Relaxed structures from a DFT study of an adatom of Cl on free-standing monolayer 2H-MoS2

They can include metastable forms and reference structures, such as a clean host or a free molecule. Learned potentials proposed many of the starting structures, and made any amorphous part.

A slab (ClMo36S72, net moment 1 μB), relaxed in HSE06:
109
Lattice="18.902 0 0 -9.451 16.3696 0 0 0 19" pbc="T T F"
S 3.137 1.81 6.747
S 6.287 1.81 6.745
S 9.437 1.81 6.744
S 12.586 1.81 6.745
S 15.736 1.811 6.747
S -1.59 4.539 6.747
S 1.561 4.539 6.747
S 4.711 4.538 6.746
S 7.861 4.539 6.744
S 11.012 4.539 6.744
S 14.163 4.538 6.746
S -3.165 7.268 6.745
S -0.014 7.266 6.747
S 3.136 7.268 6.745
S 6.286 7.267 6.744
S 9.437 7.267 6.744
S 12.587 7.267 6.744
S -4.74 9.995 6.744
S -1.589 9.995 6.745
S 1.561 9.995 6.745
S 4.711 9.995 6.744
S 7.861 9.995 6.744
S 11.012 9.995 6.744
S -6.314 12.723 6.745
S -3.165 12.724 6.745
S -0.014 12.723 6.745
S 3.136 12.724 6.745
S 6.286 12.723 6.745
S 9.437 12.724 6.746
S -7.89 15.451 6.747
S -4.741 15.452 6.747
S -1.59 15.452 6.745
S 1.561 15.452 6.745
S 4.712 15.452 6.747
S 7.861 15.451 6.747
S -0.014 1.81 6.752
Mo 1.569 2.724 8.298
Mo 4.713 2.719 8.294
Mo 7.862 2.72 8.292
Mo 11.011 2.72 8.292
Mo 14.16 2.719 8.294
Mo 17.304 2.725 8.298
Mo -0.014 5.448 8.295
Mo 6.287 5.448 8.292
Mo 9.437 5.448 8.291
Mo 12.586 5.448 8.292
Mo 3.136 5.45 8.294
Mo 15.737 5.45 8.294
Mo -1.59 8.177 8.293
Mo 1.561 8.177 8.293
Mo 4.712 8.177 8.292
Mo 7.862 8.176 8.291
Mo 11.012 8.176 8.291
Mo 14.162 8.177 8.292
Mo -3.165 10.905 8.292
Mo -0.014 10.905 8.293
Mo 3.136 10.905 8.292
Mo 6.286 10.904 8.292
Mo 9.437 10.904 8.292
Mo 12.587 10.904 8.292
Mo -4.74 13.632 8.293
Mo -1.59 13.633 8.293
Mo 1.561 13.633 8.293
Mo 4.711 13.632 8.293
Mo 7.86 13.631 8.294
Mo 11.014 13.631 8.294
Mo -6.315 16.361 8.295
Mo -3.164 16.361 8.293
Mo -0.014 16.361 8.292
Mo 3.135 16.361 8.293
Mo 6.287 16.361 8.296
Mo 9.437 16.352 8.298
S -0.014 1.811 9.808
S 3.144 1.81 9.845
S 6.289 1.81 9.841
S 9.437 1.811 9.84
S 12.584 1.81 9.841
S 15.729 1.81 9.845
S -1.593 4.546 9.845
S 1.564 4.546 9.845
S 4.713 4.54 9.841
S 7.862 4.539 9.839
S 11.011 4.539 9.839
S 14.16 4.54 9.841
S -3.166 7.269 9.841
S -0.014 7.268 9.842
S 3.137 7.269 9.841
S 6.287 7.267 9.839
S 9.437 7.267 9.839
S 12.586 7.267 9.839
S -4.74 9.995 9.84
S -1.59 9.996 9.841
S 1.561 9.996 9.841
S 4.711 9.995 9.84
S 7.862 9.994 9.839
S 11.012 9.994 9.839
S -6.314 12.721 9.841
S -3.164 12.723 9.841
S -0.014 12.723 9.84
S 3.136 12.723 9.841
S 6.285 12.721 9.841
S 9.437 12.721 9.841
S -7.886 15.445 9.845
S 7.857 15.445 9.845
S -4.739 15.451 9.842
S -1.589 15.451 9.841
S 1.56 15.451 9.841
S 4.71 15.451 9.842
Cl 0.006 1.827 12.257

A slab (ClMo36S72, net moment 1 μB), relaxed in HSE06:
109
Lattice="18.902 0 0 -9.451 16.3696 0 0 0 19" pbc="T T F"
S 0 1.819 6.747
S 3.151 1.819 6.747
S 6.3 1.818 6.746
S 9.451 1.819 6.744
S 12.602 1.819 6.744
S 15.752 1.818 6.746
S -1.575 4.548 6.745
S 1.575 4.546 6.747
S 4.726 4.548 6.745
S 7.876 4.547 6.744
S 11.026 4.547 6.744
S 14.177 4.547 6.744
S -3.15 7.275 6.744
S 0 7.275 6.745
S 3.15 7.275 6.745
S 6.301 7.275 6.744
S 9.451 7.275 6.744
S 12.601 7.275 6.744
S -4.725 10.003 6.745
S -1.575 10.004 6.745
S 1.575 10.003 6.745
S 4.726 10.004 6.745
S 7.875 10.003 6.745
S 11.026 10.004 6.746
S -6.3 12.731 6.747
S -3.151 12.732 6.747
S 0 12.732 6.745
S 3.151 12.732 6.745
S 6.302 12.732 6.747
S 9.451 12.731 6.747
S -4.724 15.46 6.747
S -1.574 15.46 6.745
S 1.575 15.46 6.744
S 4.725 15.46 6.745
S 7.875 15.46 6.747
S -7.876 15.46 6.752
Mo 3.159 0.004 8.298
Mo 6.303 -0.001 8.294
Mo 9.452 0 8.292
Mo 12.601 0 8.292
Mo 15.75 -0.001 8.294
Mo 18.894 0.004 8.298
Mo -1.575 2.73 8.294
Mo 1.575 2.728 8.295
Mo 4.726 2.73 8.294
Mo 7.876 2.728 8.292
Mo 11.026 2.728 8.291
Mo 14.176 2.728 8.292
Mo -3.151 5.457 8.292
Mo 0 5.457 8.293
Mo 3.151 5.457 8.293
Mo 6.301 5.457 8.292
Mo 9.451 5.456 8.291
Mo 12.601 5.456 8.291
Mo -4.725 8.184 8.292
Mo -1.575 8.185 8.292
Mo 1.575 8.185 8.293
Mo 4.726 8.185 8.292
Mo 7.876 8.184 8.292
Mo 11.026 8.184 8.292
Mo -6.299 10.911 8.294
Mo -3.15 10.912 8.293
Mo 0 10.913 8.293
Mo 3.15 10.913 8.293
Mo 6.301 10.912 8.293
Mo 9.449 10.911 8.294
Mo -4.726 13.641 8.295
Mo -1.574 13.641 8.293
Mo 1.575 13.641 8.292
Mo 4.725 13.641 8.293
Mo 7.876 13.641 8.295
Mo 11.026 13.632 8.298
S -0.003 1.826 9.845
S 3.154 1.826 9.845
S 6.303 1.82 9.841
S 9.452 1.819 9.839
S 12.601 1.819 9.839
S 15.75 1.82 9.841
S -1.576 4.549 9.841
S 1.575 4.548 9.842
S 4.727 4.549 9.841
S 7.877 4.547 9.839
S 11.026 4.547 9.839
S 14.176 4.547 9.839
S -3.15 7.275 9.84
S 0 7.276 9.841
S 3.151 7.276 9.841
S 6.301 7.275 9.84
S 9.451 7.274 9.839
S 12.601 7.274 9.839
S -4.724 10.001 9.841
S -1.575 10.003 9.841
S 1.575 10.003 9.84
S 4.725 10.003 9.841
S 7.875 10.001 9.841
S 11.026 10.001 9.841
S -6.296 12.725 9.845
S -3.149 12.731 9.842
S 0.001 12.732 9.841
S 3.15 12.732 9.841
S 6.3 12.731 9.842
S 9.447 12.725 9.845
S -7.876 15.46 9.807
S -4.717 15.459 9.845
S -1.572 15.46 9.841
S 1.575 15.46 9.84
S 4.723 15.46 9.841
S 7.868 15.459 9.845
Cl -7.874 15.464 12.256

A slab (ClMo36S72, charge -1), relaxed in HSE06:
109
Lattice="18.902 0 0 -9.451 16.3696 0 0 0 19" pbc="T T F"
S -0.009 1.827 6.729
S 3.136 1.82 6.739
S 6.281 1.827 6.729
S 9.434 1.826 6.729
S 12.587 1.825 6.729
S 15.74 1.826 6.729
S -1.586 4.556 6.731
S 1.563 4.553 6.736
S 4.709 4.554 6.736
S 7.858 4.556 6.731
S 11.01 4.556 6.729
S 14.164 4.556 6.729
S -3.162 7.286 6.731
S -0.012 7.284 6.735
S 3.136 7.284 6.737
S 6.285 7.285 6.735
S 9.434 7.286 6.731
S 12.587 7.286 6.728
S -4.737 10.017 6.728
S -1.59 10.015 6.735
S 1.561 10.012 6.736
S 4.711 10.012 6.736
S 7.862 10.015 6.735
S 11.009 10.017 6.728
S -3.171 12.744 6.738
S -0.017 12.739 6.735
S 3.136 12.738 6.735
S 6.289 12.739 6.735
S 9.443 12.744 6.739
S -6.315 12.751 6.733
S -7.881 15.463 6.733
S -4.749 15.463 6.733
S -1.592 15.464 6.729
S 1.56 15.465 6.731
S 4.712 15.465 6.731
S 7.865 15.464 6.729
Mo 3.136 -0.001 8.293
Mo 6.28 0.004 8.269
Mo 9.435 0.007 8.275
Mo 12.587 0.007 8.277
Mo 15.74 0.007 8.275
Mo 18.895 0.004 8.269
Mo 1.562 2.734 8.282
Mo 4.71 2.734 8.282
Mo 7.859 2.735 8.276
Mo 11.011 2.736 8.275
Mo 14.163 2.736 8.275
Mo 17.315 2.735 8.276
Mo -0.013 5.465 8.281
Mo 3.136 5.465 8.284
Mo 6.285 5.465 8.281
Mo 9.435 5.466 8.277
Mo 12.587 5.466 8.275
Mo 15.739 5.466 8.277
Mo -1.589 8.194 8.28
Mo 1.561 8.193 8.283
Mo 4.711 8.193 8.283
Mo 7.861 8.194 8.281
Mo 11.012 8.196 8.275
Mo 14.162 8.196 8.275
Mo -3.166 10.924 8.281
Mo -0.014 10.921 8.283
Mo 3.136 10.921 8.283
Mo 6.287 10.921 8.283
Mo 9.438 10.923 8.282
Mo 12.587 10.929 8.268
Mo -1.592 13.65 8.282
Mo 1.56 13.649 8.28
Mo 4.712 13.649 8.281
Mo 7.864 13.65 8.282
Mo -7.882 13.654 8.293
Mo -4.748 13.654 8.293
S -0.012 1.819 9.825
S 3.136 1.823 9.835
S 6.285 1.819 9.825
S 9.435 1.826 9.822
S 12.587 1.827 9.822
S 15.74 1.826 9.822
S -1.589 4.553 9.825
S 1.561 4.553 9.83
S 4.711 4.553 9.83
S 7.861 4.553 9.825
S 11.012 4.555 9.822
S 14.162 4.555 9.822
S -3.167 7.285 9.825
S -0.015 7.283 9.829
S 3.136 7.283 9.831
S 6.288 7.283 9.829
S 9.439 7.285 9.825
S 12.587 7.286 9.821
S -4.745 10.017 9.824
S -1.592 10.013 9.829
S 1.56 10.012 9.831
S 4.712 10.012 9.831
S 7.864 10.013 9.829
S 11.018 10.017 9.824
S -6.315 12.745 9.847
S -3.168 12.742 9.834
S -0.017 12.742 9.829
S 3.136 12.741 9.829
S 6.289 12.742 9.829
S 9.441 12.742 9.834
S -7.886 15.466 9.848
S -4.744 15.466 9.847
S -1.597 15.471 9.825
S 1.559 15.469 9.825
S 4.714 15.469 9.825
S 7.869 15.471 9.825
Cl -6.315 14.553 12.272

A slab (ClMo36S72, charge +1), relaxed in rev-vdW-DF2:
109
Lattice="19.0201 0 0 -9.5101 16.4719 0 0 0 19" pbc="T T F"
S -0.006 1.839 6.976
S 3.176 1.839 6.976
S 6.342 1.831 6.975
S 9.511 1.832 6.967
S 12.679 1.832 6.967
S 15.848 1.832 6.975
S -1.588 4.579 6.971
S 1.585 4.574 6.975
S 4.758 4.579 6.971
S 7.927 4.575 6.967
S 11.095 4.575 6.966
S 14.263 4.576 6.967
S -3.171 7.32 6.967
S -0.001 7.32 6.968
S 3.171 7.32 6.968
S 6.341 7.32 6.967
S 9.511 7.319 6.967
S 12.679 7.319 6.967
S -4.754 10.062 6.971
S -1.586 10.066 6.968
S 1.585 10.066 6.967
S 4.756 10.066 6.968
S 7.924 10.062 6.971
S 11.095 10.064 6.975
S -6.336 12.802 6.976
S -3.171 12.812 6.975
S 0 12.813 6.968
S 3.17 12.813 6.968
S 6.341 12.812 6.975
S 9.505 12.802 6.976
S -7.925 15.557 7.015
S -4.744 15.558 6.976
S -1.581 15.558 6.971
S 1.585 15.558 6.967
S 4.751 15.558 6.971
S 7.914 15.558 6.976
Mo 6.351 -0.001 8.545
Mo 9.513 0.003 8.537
Mo 12.677 0.003 8.537
Mo 15.839 -0.001 8.545
Mo 1.585 2.746 8.547
Mo 7.929 2.748 8.538
Mo 11.095 2.747 8.535
Mo 14.261 2.748 8.538
Mo -1.59 2.756 8.545
Mo 4.76 2.756 8.545
Mo -0.003 5.492 8.539
Mo 3.173 5.492 8.539
Mo 6.344 5.492 8.537
Mo 9.511 5.49 8.535
Mo 12.679 5.49 8.535
Mo 15.846 5.492 8.537
Mo -1.586 8.235 8.536
Mo 1.585 8.236 8.535
Mo 4.756 8.235 8.536
Mo 7.926 8.232 8.537
Mo 11.095 8.231 8.538
Mo 14.264 8.232 8.537
Mo -6.334 10.972 8.545
Mo -3.17 10.978 8.539
Mo 0 10.982 8.535
Mo 3.17 10.981 8.535
Mo 6.34 10.978 8.539
Mo 9.504 10.972 8.545
Mo -4.755 13.727 8.546
Mo -1.582 13.728 8.539
Mo 1.585 13.728 8.536
Mo 4.752 13.728 8.539
Mo 7.925 13.726 8.547
Mo 3.212 0.025 8.557
Mo 18.978 0.025 8.557
Mo 11.095 13.678 8.557
S -7.926 15.557 9.984
S 6.351 1.836 10.111
S 9.514 1.832 10.106
S 12.676 1.832 10.106
S 15.839 1.837 10.111
S -0.014 1.857 10.119
S 3.184 1.857 10.119
S -1.591 4.588 10.109
S 1.585 4.583 10.11
S 4.761 4.588 10.109
S 7.929 4.578 10.106
S 11.095 4.576 10.104
S 14.261 4.578 10.106
S -3.171 7.321 10.105
S 0 7.324 10.105
S 3.171 7.324 10.105
S 6.341 7.32 10.105
S 9.51 7.316 10.106
S 12.68 7.317 10.106
S -4.748 10.055 10.109
S -1.583 10.065 10.105
S 1.585 10.066 10.103
S 4.753 10.064 10.105
S 7.918 10.055 10.109
S 11.095 10.054 10.111
S -6.324 12.787 10.119
S -3.164 12.808 10.11
S 0.002 12.81 10.105
S 3.168 12.81 10.105
S 6.333 12.808 10.11
S 9.494 12.786 10.119
S -4.726 15.555 10.119
S -1.572 15.556 10.109
S 1.585 15.558 10.105
S 4.741 15.556 10.109
S 7.895 15.556 10.119
Cl -7.925 15.56 12.034

A slab (ClMo36S72, net moment 1 μB), relaxed in rev-vdW-DF2:
109
Lattice="19.0201 0 0 -9.5101 16.4719 0 0 0 19" pbc="T T F"
S 0 1.833 6.743
S 3.171 1.833 6.742
S 6.34 1.83 6.744
S 9.51 1.83 6.743
S 12.68 1.83 6.743
S 15.851 1.83 6.745
S -1.585 4.577 6.744
S 1.585 4.575 6.745
S 4.755 4.577 6.744
S 7.925 4.576 6.743
S 11.095 4.576 6.743
S 14.265 4.575 6.743
S -3.17 7.321 6.743
S 0.001 7.321 6.743
S 3.171 7.321 6.744
S 6.34 7.321 6.743
S 9.51 7.321 6.743
S 12.68 7.321 6.743
S -4.754 10.065 6.743
S -1.585 10.066 6.743
S 1.586 10.066 6.743
S 4.756 10.066 6.744
S 7.924 10.066 6.744
S 11.095 10.066 6.745
S -6.338 12.809 6.743
S -3.17 12.811 6.744
S 0.001 12.811 6.743
S 3.171 12.812 6.744
S 6.341 12.812 6.746
S 9.508 12.81 6.743
S -7.925 15.557 6.739
S -4.752 15.556 6.742
S -1.584 15.556 6.743
S 1.586 15.557 6.743
S 4.754 15.556 6.744
S 7.923 15.556 6.744
Mo 3.177 0.004 8.31
Mo 6.343 -0.001 8.311
Mo 9.511 0 8.311
Mo 12.68 0 8.311
Mo 15.848 -0.001 8.313
Mo 19.014 0.004 8.312
Mo -1.585 2.748 8.312
Mo 1.585 2.745 8.313
Mo 4.756 2.748 8.312
Mo 7.926 2.745 8.311
Mo 11.095 2.745 8.311
Mo 14.265 2.746 8.311
Mo -3.17 5.491 8.311
Mo 0 5.491 8.312
Mo 3.171 5.491 8.312
Mo 6.341 5.491 8.311
Mo 9.51 5.491 8.311
Mo 12.68 5.491 8.311
Mo -4.755 8.235 8.311
Mo -1.585 8.236 8.311
Mo 1.585 8.236 8.311
Mo 4.755 8.236 8.312
Mo 7.925 8.235 8.312
Mo 11.095 8.235 8.311
Mo -6.338 10.98 8.312
Mo -3.169 10.981 8.312
Mo 0 10.981 8.311
Mo 3.17 10.981 8.312
Mo 6.34 10.981 8.313
Mo 9.508 10.98 8.313
Mo -4.755 13.727 8.312
Mo -1.584 13.727 8.311
Mo 1.585 13.727 8.311
Mo 4.755 13.727 8.313
Mo 7.926 13.727 8.314
Mo 11.095 13.719 8.311
S -7.923 15.557 9.829
S -0.003 1.836 9.883
S 3.173 1.835 9.882
S 6.341 1.831 9.88
S 9.511 1.83 9.879
S 12.68 1.831 9.879
S 15.849 1.831 9.88
S -1.586 4.578 9.88
S 1.585 4.576 9.881
S 4.756 4.577 9.88
S 7.926 4.575 9.879
S 11.095 4.575 9.879
S 14.265 4.576 9.879
S -3.17 7.321 9.879
S 0 7.321 9.88
S 3.17 7.321 9.88
S 6.341 7.321 9.88
S 9.511 7.32 9.879
S 12.68 7.32 9.879
S -4.753 10.065 9.88
S -1.584 10.066 9.879
S 1.585 10.066 9.879
S 4.755 10.066 9.88
S 7.924 10.064 9.881
S 11.096 10.065 9.88
S -6.336 12.806 9.882
S -3.169 12.811 9.88
S 0.001 12.811 9.879
S 3.17 12.811 9.88
S 6.34 12.811 9.882
S 9.508 12.806 9.883
S -4.749 15.556 9.882
S -1.583 15.556 9.88
S 1.585 15.557 9.879
S 4.753 15.557 9.881
S 7.919 15.557 9.883
Cl -7.947 15.554 12.261

A slab (ClMo36S72, charge -1), relaxed in rev-vdW-DF2:
109
Lattice="19.0201 0 0 -9.5101 16.4719 0 0 0 19" pbc="T T F"
S -0.009 1.827 6.737
S 3.168 1.826 6.734
S 6.34 1.827 6.739
S 9.511 1.827 6.741
S 12.682 1.826 6.739
S 15.858 1.827 6.739
S -1.586 4.57 6.748
S 1.579 4.577 6.737
S 4.753 4.575 6.737
S 7.926 4.574 6.739
S 11.098 4.574 6.741
S 14.27 4.577 6.74
S -3.167 7.319 6.746
S -0.003 7.319 6.745
S 3.166 7.322 6.739
S 6.338 7.321 6.737
S 9.512 7.321 6.738
S 12.684 7.321 6.741
S -4.752 10.066 6.743
S -1.585 10.066 6.745
S 1.583 10.067 6.743
S 4.752 10.068 6.738
S 7.925 10.068 6.735
S 11.098 10.067 6.737
S -6.339 12.814 6.74
S -3.169 12.811 6.743
S 0 12.811 6.744
S 3.169 12.814 6.742
S 6.336 12.816 6.733
S 9.513 12.816 6.732
S -7.931 15.561 6.742
S -4.757 15.556 6.741
S -1.584 15.555 6.743
S 1.588 15.556 6.744
S 4.76 15.561 6.745
S 7.924 15.568 6.735
Mo 3.167 0 8.307
Mo 6.339 -0.001 8.308
Mo 9.511 -0.001 8.31
Mo 12.683 0 8.311
Mo 15.859 0.005 8.317
Mo 19.011 0.005 8.314
Mo 1.579 2.741 8.294
Mo 4.753 2.743 8.303
Mo 7.925 2.743 8.307
Mo 11.097 2.743 8.307
Mo 14.272 2.742 8.297
Mo 17.435 2.736 8.319
Mo -3.169 5.488 8.314
Mo -0.001 5.489 8.312
Mo 3.167 5.49 8.304
Mo 6.339 5.49 8.304
Mo 9.511 5.49 8.306
Mo 12.683 5.49 8.307
Mo -4.753 8.236 8.311
Mo -1.585 8.236 8.314
Mo 1.583 8.236 8.31
Mo 4.753 8.237 8.305
Mo 7.925 8.237 8.303
Mo 11.097 8.237 8.306
Mo -6.339 10.983 8.307
Mo -3.17 10.982 8.312
Mo 0 10.982 8.312
Mo 3.169 10.983 8.308
Mo 6.34 10.984 8.301
Mo 9.511 10.984 8.3
Mo -7.926 13.729 8.306
Mo -4.755 13.726 8.309
Mo -1.585 13.726 8.311
Mo 1.585 13.726 8.311
Mo 4.756 13.729 8.308
Mo 7.925 13.735 8.291
S -0.006 1.825 9.894
S 3.161 1.831 9.871
S 6.337 1.83 9.873
S 9.512 1.83 9.875
S 12.689 1.831 9.876
S 15.858 1.826 9.896
S -1.584 4.569 9.885
S 1.583 4.566 9.873
S 4.752 4.573 9.87
S 7.924 4.575 9.872
S 11.097 4.574 9.873
S 14.268 4.567 9.877
S -3.17 7.318 9.881
S 0 7.318 9.88
S 3.17 7.318 9.874
S 6.34 7.321 9.871
S 9.51 7.322 9.872
S 12.68 7.319 9.876
S -4.757 10.067 9.877
S -1.585 10.067 9.881
S 1.586 10.066 9.878
S 4.758 10.069 9.872
S 7.925 10.07 9.867
S 11.092 10.07 9.872
S -6.343 12.814 9.875
S -3.171 12.812 9.879
S 0 12.812 9.88
S 3.173 12.813 9.877
S 6.347 12.818 9.87
S 9.504 12.818 9.869
S -7.931 15.56 9.879
S -4.759 15.558 9.875
S -1.586 15.557 9.877
S 1.588 15.558 9.878
S 4.761 15.559 9.882
S 7.926 15.564 9.892
Cl 17.439 0.918 12.268
